Relaxed structures: F-43m BP(110) on Fd-3m C(111)

4 cells of BP(110) on 10 of C(111), with [001] along [1-21]; the film is strained by −1.7% and −3.7% in the plane and +1.2% along its normal. The learned potential PET-MAD placed the film on the substrate, for up to three pairs of terminations. DFT then relaxed up to 6 Å on each side of the interface, with the rest of the substrate held and the rest of the film rigid, and the same atoms of each slab alone.

The strained slab of F-43m BP(110) alone (56 B and 56 P atoms), relaxed in r2SCAN+rVV10:
112
Lattice="0 4.3586 0 -12.5823 0 0 0 0 34.56" pbc="T T F"
P -9.951 1.924 6.543
P -6.805 1.924 6.543
P -3.66 1.925 6.543
P -0.514 1.925 6.543
B -11.524 2.866 7.053
B -8.378 2.865 7.054
B -5.233 2.866 7.054
B -2.087 2.866 7.054
B -9.951 0.962 8.347
B -6.806 0.962 8.347
B -3.66 0.962 8.347
B -0.515 0.962 8.347
P -11.524 4.224 8.369
P -8.378 4.224 8.37
P -5.233 4.224 8.37
P -2.087 4.224 8.37
P -9.952 2.039 9.977
P -6.806 2.039 9.978
P -3.66 2.039 9.978
P -0.515 2.039 9.978
B -11.524 3.143 10.007
B -8.379 3.143 10.007
B -5.234 3.143 10.007
B -2.088 3.143 10.007
B -9.952 0.968 11.608
B -6.806 0.968 11.608
B -3.66 0.968 11.608
B -0.515 0.968 11.608
P -11.525 4.225 11.614
P -8.379 4.225 11.614
P -5.233 4.225 11.614
P -2.087 4.225 11.614
P -9.951 2.043 13.228
P -6.806 2.043 13.228
P -3.66 2.043 13.228
P -0.515 2.043 13.228
B -11.524 3.147 13.229
B -8.379 3.147 13.229
B -5.233 3.147 13.229
B -2.088 3.147 13.229
B -9.952 0.968 14.848
B -6.806 0.968 14.848
B -3.66 0.968 14.848
B -0.515 0.968 14.848
P -11.524 4.222 14.848
P -8.379 4.222 14.848
P -5.233 4.222 14.848
P -2.087 4.222 14.848
P -9.951 2.043 16.468
P -6.806 2.043 16.468
P -3.66 2.043 16.468
P -0.515 2.043 16.468
B -11.524 3.147 16.468
B -8.379 3.147 16.468
B -5.233 3.147 16.468
B -2.088 3.147 16.468
B -9.952 0.968 18.088
B -6.806 0.968 18.088
B -3.66 0.968 18.088
B -0.515 0.968 18.088
P -11.524 4.222 18.088
P -8.379 4.222 18.088
P -5.233 4.222 18.088
P -2.087 4.222 18.088
P -9.951 2.043 19.708
P -6.806 2.043 19.708
P -3.66 2.043 19.708
P -0.515 2.043 19.708
B -11.524 3.147 19.708
B -8.379 3.147 19.708
B -5.233 3.147 19.708
B -2.088 3.147 19.708
B -9.952 0.968 21.328
B -6.806 0.968 21.328
B -3.66 0.968 21.328
B -0.515 0.968 21.328
P -11.524 4.222 21.328
P -8.379 4.222 21.328
P -5.233 4.222 21.328
P -2.087 4.222 21.328
P -9.951 2.043 22.947
P -6.806 2.043 22.947
P -3.66 2.043 22.947
P -0.515 2.043 22.947
B -11.524 3.147 22.948
B -8.379 3.147 22.948
B -5.233 3.147 22.948
B -2.088 3.147 22.948
B -9.952 0.966 24.552
B -6.807 0.966 24.552
B -3.661 0.966 24.552
B -0.515 0.966 24.552
P -11.525 4.218 24.576
P -8.38 4.218 24.576
P -5.234 4.218 24.576
P -2.088 4.218 24.576
P -9.954 2.053 26.182
P -6.809 2.053 26.182
P -3.663 2.053 26.182
P -0.518 2.053 26.182
B -11.526 3.146 26.22
B -8.381 3.146 26.22
B -5.235 3.146 26.22
B -2.09 3.146 26.22
B -9.955 0.706 27.5
B -6.809 0.706 27.5
B -3.664 0.706 27.5
B -0.518 0.706 27.5
P -11.528 4.13 28.001
P -8.383 4.13 28.001
P -5.237 4.13 28.001
P -2.092 4.13 28.001
